Relaxed structures: Mg2NiGa3

Films of Mg2NiGa3 with (010) faces were cut to different thicknesses. Each has the bulk's composition, and bare surfaces. Indices refer to the conventional cell of the ordered crystal (Cmcm). The in-plane lattice was held at the bulk's, and all atoms relaxed.

Mg2NiGa3 (Cmcm), relaxed in PBEsol:
{"group": "Cmcm", "cell": {"a": 5.403, "b": 8.491, "c": 8.269}, "sites": [["Ga", "4a", 0, 0, 0], ["Ga", "8g", 0.2353, 0.4147, 0.25], ["Mg", "8f", 0, 0.3273, 0.5631], ["Ni", "4c", 0, 0.1654, 0.25]]}

The (010) surface of Mg2NiGa3 (Cmcm), 4.2 Å film, relaxed in r2SCAN:
12
Lattice="8.2914 0 0 0 5.3876 0 0 0 15.9333" pbc="T T F"
Mg 0.59 0 6.52
Mg 3.555 0 6.52
Ni 2.073 2.694 6.945
Ga 6.219 1.26 7.014
Ga 6.219 4.128 7.014
Ga 0 2.694 7.967
Ga 4.146 2.694 7.967
Ga 2.073 1.26 8.919
Ga 2.073 4.128 8.919
Ni 6.219 2.694 8.989
Mg 4.736 0 9.413
Mg 7.701 0 9.413

The (010) surface of Mg2NiGa3 (Cmcm), 4.2 Å film, relaxed in PBEsol:
12
Lattice="8.27 0 0 0 5.4028 0 0 0 15.9333" pbc="T T F"
Mg 0.593 0 6.524
Mg 3.542 0 6.524
Ni 2.067 2.701 6.946
Ga 6.202 1.27 6.985
Ga 6.202 4.133 6.985
Ga 0 2.701 7.967
Ga 4.135 2.701 7.967
Ga 2.067 1.27 8.948
Ga 2.067 4.133 8.948
Ni 6.202 2.701 8.987
Mg 4.728 0 9.409
Mg 7.677 0 9.409

The (010) surface of Mg2NiGa3 (Cmcm), 8.5 Å film, relaxed in r2SCAN:
24
Lattice="8.2914 0 0 0 5.3876 0 0 0 20.179" pbc="T T F"
Mg 0.603 0 6.427
Mg 3.542 0 6.427
Ga 6.219 1.286 6.915
Ni 2.073 2.694 6.879
Ga 6.219 4.101 6.915
Ga 4.244 2.694 7.792
Ga 8.193 2.694 7.792
Ga 2.073 1.29 8.782
Ga 2.073 4.098 8.782
Mg 4.686 0 9.389
Mg 7.751 0 9.389
Ni 6.219 2.694 9.359
Ni 2.073 0 10.82
Mg 0.541 2.694 10.79
Mg 3.605 2.694 10.79
Ga 6.219 1.404 11.397
Ga 6.219 3.984 11.397
Ga 0.098 0 12.387
Ga 4.048 0 12.387
Ni 6.219 0 13.3
Ga 2.073 1.408 13.264
Ga 2.073 3.98 13.264
Mg 4.749 2.694 13.752
Mg 7.688 2.694 13.752

The (010) surface of Mg2NiGa3 (Cmcm), 8.5 Å film, relaxed in PBEsol:
24
Lattice="8.27 0 0 0 5.4028 0 0 0 20.179" pbc="T T F"
Mg 0.605 0 6.429
Mg 3.53 0 6.429
Ga 6.202 1.299 6.857
Ni 2.067 2.701 6.9
Ga 6.202 4.104 6.857
Ga 4.24 2.701 7.821
Ga 8.165 2.701 7.821
Ga 2.067 1.292 8.795
Ga 2.067 4.111 8.795
Mg 4.676 0 9.373
Mg 7.729 0 9.373
Ni 6.202 2.701 9.354
Ni 2.067 0 10.825
Mg 0.541 2.701 10.806
Mg 3.594 2.701 10.806
Ga 6.202 1.41 11.384
Ga 6.202 3.993 11.384
Ga 0.105 0 12.358
Ga 4.03 0 12.358
Ni 6.202 0 13.279
Ga 2.067 1.403 13.322
Ga 2.067 4 13.322
Mg 4.74 2.701 13.75
Mg 7.665 2.701 13.75

The (010) surface of Mg2NiGa3 (Cmcm), 12.7 Å film, relaxed in r2SCAN:
36
Lattice="8.2914 0 0 0 5.3876 0 0 0 24.4246" pbc="T T F"
Mg 0.609 0 6.401
Mg 3.537 0 6.401
Ni 2.073 2.694 6.835
Ga 6.219 1.284 6.967
Ga 6.219 4.104 6.967
Ga 4.228 2.694 7.775
Ga 8.209 2.694 7.775
Ga 2.073 1.273 8.728
Ga 2.073 4.114 8.728
Ni 6.219 2.694 9.345
Mg 4.706 0 9.358
Mg 7.731 0 9.358
Mg 0.503 2.694 10.71
Mg 3.643 2.694 10.71
Ni 2.073 0 10.815
Ga 6.219 1.42 11.452
Ga 6.219 3.968 11.452
Ga 0 0 12.212
Ga 4.146 0 12.212
Ga 2.073 1.42 12.972
Ga 2.073 3.968 12.972
Ni 6.219 0 13.609
Mg 4.649 2.694 13.714
Mg 7.788 2.694 13.714
Mg 0.56 0 15.067
Mg 3.586 0 15.067
Ni 2.073 2.694 15.08
Ga 6.219 1.273 15.696
Ga 6.219 4.114 15.696
Ga 0.082 2.694 16.649
Ga 4.063 2.694 16.649
Ga 2.073 1.284 17.458
Ga 2.073 4.104 17.458
Ni 6.219 2.694 17.589
Mg 4.754 0 18.023
Mg 7.683 0 18.023

The (010) surface of Mg2NiGa3 (Cmcm), 12.7 Å film, relaxed in PBEsol:
36
Lattice="8.27 0 0 0 5.4028 0 0 0 24.4246" pbc="T T F"
Mg 0.608 0 6.411
Mg 3.527 0 6.411
Ga 6.202 1.292 6.924
Ni 2.067 2.701 6.864
Ga 6.202 4.111 6.924
Ga 4.224 2.701 7.811
Ga 8.181 2.701 7.811
Ga 2.067 1.274 8.749
Ga 2.067 4.128 8.749
Ni 6.202 2.701 9.346
Mg 4.695 0 9.356
Mg 7.71 0 9.356
Mg 0.499 2.701 10.725
Mg 3.636 2.701 10.725
Ni 2.067 0 10.829
Ga 6.202 1.427 11.449
Ga 6.202 3.976 11.449
Ga 0 0 12.212
Ga 4.135 0 12.212
Ga 2.067 1.427 12.976
Ga 2.067 3.976 12.976
Ni 6.202 0 13.596
Mg 4.634 2.701 13.7
Mg 7.771 2.701 13.7
Mg 0.56 0 15.069
Mg 3.575 0 15.069
Ni 2.067 2.701 15.078
Ga 6.202 1.274 15.675
Ga 6.202 4.128 15.675
Ga 0.089 2.701 16.614
Ga 4.046 2.701 16.614
Ga 2.067 1.292 17.501
Ga 2.067 4.111 17.501
Ni 6.202 2.701 17.561
Mg 4.743 0 18.014
Mg 7.662 0 18.014
